Relaxed surfaces of Ni2Ge (Pnma)

Miller indices refer to the conventional cell with roughly a = 5.1 Å, b = 3.8 Å, c = 7.2 Å. A slab's termination, or an adsorbate's site, needn't be the most stable one. Unless it was free, the lattice is the bulk crystal's, which may come from another functional.

A (100) slab with OH added as an adsorbate (Ge16HNi32O), relaxed in RPBE with the first 32 atoms held:
50
Lattice="-7.7336 0 0 -3.8668 -7.3375 0 0 0 23.9371" pbc="T T F"
Ni -6.767 -1.422 6.035
Ni -2.9 -1.422 6.035
Ge -8.7 -2.733 6.439
Ge -4.834 -2.733 6.439
Ge -10.634 -6.431 6.514
Ge -6.767 -6.431 6.514
Ni -6.767 -4.035 6.725
Ni -2.9 -4.035 6.725
Ni -4.834 -0.401 7.287
Ni -0.967 -0.401 7.287
Ni -8.7 -5.244 7.839
Ni -4.834 -5.244 7.839
Ni -6.767 -2.104 8.454
Ni -2.9 -2.104 8.454
Ni -10.634 -6.862 8.948
Ni -6.767 -6.862 8.948
Ge -6.767 -4.45 9.143
Ge -2.9 -4.45 9.143
Ge -4.834 -0.86 9.603
Ge -0.967 -0.86 9.603
Ni -8.7 -3.221 9.916
Ni -4.834 -3.221 9.916
Ni -8.7 -5.846 10.419
Ni -4.834 -5.846 10.419
Ni -6.767 -1.492 11.018
Ni -2.9 -1.492 11.018
Ni -6.767 -4.116 11.521
Ni -2.9 -4.116 11.521
Ge -10.634 -6.477 11.834
Ge -6.767 -6.477 11.834
Ge -8.7 -2.888 12.294
Ge -4.834 -2.888 12.294
Ni -4.832 -0.483 12.456
Ni -0.964 -0.472 12.475
Ni -8.698 -5.253 12.977
Ni -4.835 -5.241 13.036
Ni -6.763 -2.083 13.626
Ni -2.904 -2.099 13.624
Ni -6.733 -6.952 14.138
Ni -10.663 -6.935 14.135
Ni -8.693 -3.336 14.703
Ni -4.834 -3.297 14.73
Ge -6.756 -4.622 14.937
Ge -0.973 -0.971 14.926
Ge -4.832 -0.899 14.884
Ge -2.903 -4.603 14.969
Ni -8.699 -5.924 15.372
Ni -4.826 -5.89 15.503
O -0.995 -0.143 16.77
H -7.852 -0.268 17.175

A (100) slab with OH added as an adsorbate (Ge16HNi32O), relaxed in RPBE with the first 32 atoms held:
50
Lattice="-7.7336 0 0 -3.8668 -7.3375 0 0 0 23.9371" pbc="T T F"
Ni -6.767 -1.422 6.035
Ni -2.9 -1.422 6.035
Ge -8.7 -2.733 6.439
Ge -4.834 -2.733 6.439
Ge -10.634 -6.431 6.514
Ge -6.767 -6.431 6.514
Ni -6.767 -4.035 6.725
Ni -2.9 -4.035 6.725
Ni -4.834 -0.401 7.287
Ni -0.967 -0.401 7.287
Ni -8.7 -5.244 7.839
Ni -4.834 -5.244 7.839
Ni -6.767 -2.104 8.454
Ni -2.9 -2.104 8.454
Ni -10.634 -6.862 8.948
Ni -6.767 -6.862 8.948
Ge -6.767 -4.45 9.143
Ge -2.9 -4.45 9.143
Ge -4.834 -0.86 9.603
Ge -0.967 -0.86 9.603
Ni -8.7 -3.221 9.916
Ni -4.834 -3.221 9.916
Ni -8.7 -5.846 10.419
Ni -4.834 -5.846 10.419
Ni -6.767 -1.492 11.018
Ni -2.9 -1.492 11.018
Ni -6.767 -4.116 11.521
Ni -2.9 -4.116 11.521
Ge -10.634 -6.477 11.834
Ge -6.767 -6.477 11.834
Ge -8.7 -2.888 12.294
Ge -4.834 -2.888 12.294
Ni -4.834 -0.473 12.463
Ni -0.966 -0.476 12.468
Ni -4.834 -5.238 12.985
Ni -8.7 -5.242 13.081
Ni -6.764 -2.068 13.597
Ni -2.902 -2.064 13.596
Ni -10.596 -6.912 14.142
Ni -6.805 -6.911 14.143
Ni -4.83 -3.276 14.72
Ni -8.702 -3.236 14.717
Ge -6.79 -4.587 14.878
Ge -2.875 -4.592 14.885
Ge -4.834 -0.873 14.895
Ge -0.967 -0.85 14.907
Ni -4.834 -5.87 15.369
Ni -8.697 -5.855 15.643
O -8.688 -5.98 17.462
H -8.693 -5.102 17.88

A (100) slab with OH added as an adsorbate (Ge16HNi32O), relaxed in RPBE with the first 32 atoms held:
50
Lattice="-7.7336 0 0 -3.8668 -7.3375 0 0 0 23.9371" pbc="T T F"
Ni -6.767 -1.422 6.035
Ni -2.9 -1.422 6.035
Ge -8.7 -2.733 6.439
Ge -4.834 -2.733 6.439
Ge -10.634 -6.431 6.514
Ge -6.767 -6.431 6.514
Ni -6.767 -4.035 6.725
Ni -2.9 -4.035 6.725
Ni -4.834 -0.401 7.287
Ni -0.967 -0.401 7.287
Ni -8.7 -5.244 7.839
Ni -4.834 -5.244 7.839
Ni -6.767 -2.104 8.454
Ni -2.9 -2.104 8.454
Ni -10.634 -6.862 8.948
Ni -6.767 -6.862 8.948
Ge -6.767 -4.45 9.143
Ge -2.9 -4.45 9.143
Ge -4.834 -0.86 9.603
Ge -0.967 -0.86 9.603
Ni -8.7 -3.221 9.916
Ni -4.834 -3.221 9.916
Ni -8.7 -5.846 10.419
Ni -4.834 -5.846 10.419
Ni -6.767 -1.492 11.018
Ni -2.9 -1.492 11.018
Ni -6.767 -4.116 11.521
Ni -2.9 -4.116 11.521
Ge -10.634 -6.477 11.834
Ge -6.767 -6.477 11.834
Ge -8.7 -2.888 12.294
Ge -4.834 -2.888 12.294
Ni -4.857 -0.474 12.475
Ni -0.944 -0.474 12.475
Ni -8.733 -5.243 13.047
Ni -4.801 -5.243 13.047
Ni -6.767 -2.058 13.618
Ni -2.9 -2.039 13.566
Ni -6.767 -6.958 14.058
Ni -10.634 -6.849 14.235
Ge -6.767 -4.435 14.433
Ni -8.803 -3.272 14.734
Ni -4.731 -3.272 14.734
Ge -4.868 -0.864 14.906
Ge -0.932 -0.864 14.906
Ge -2.9 -4.718 15.223
Ni -8.413 -5.884 15.577
Ni -5.12 -5.884 15.577
O -6.767 -5.914 16.815
H -6.767 -6.743 17.322
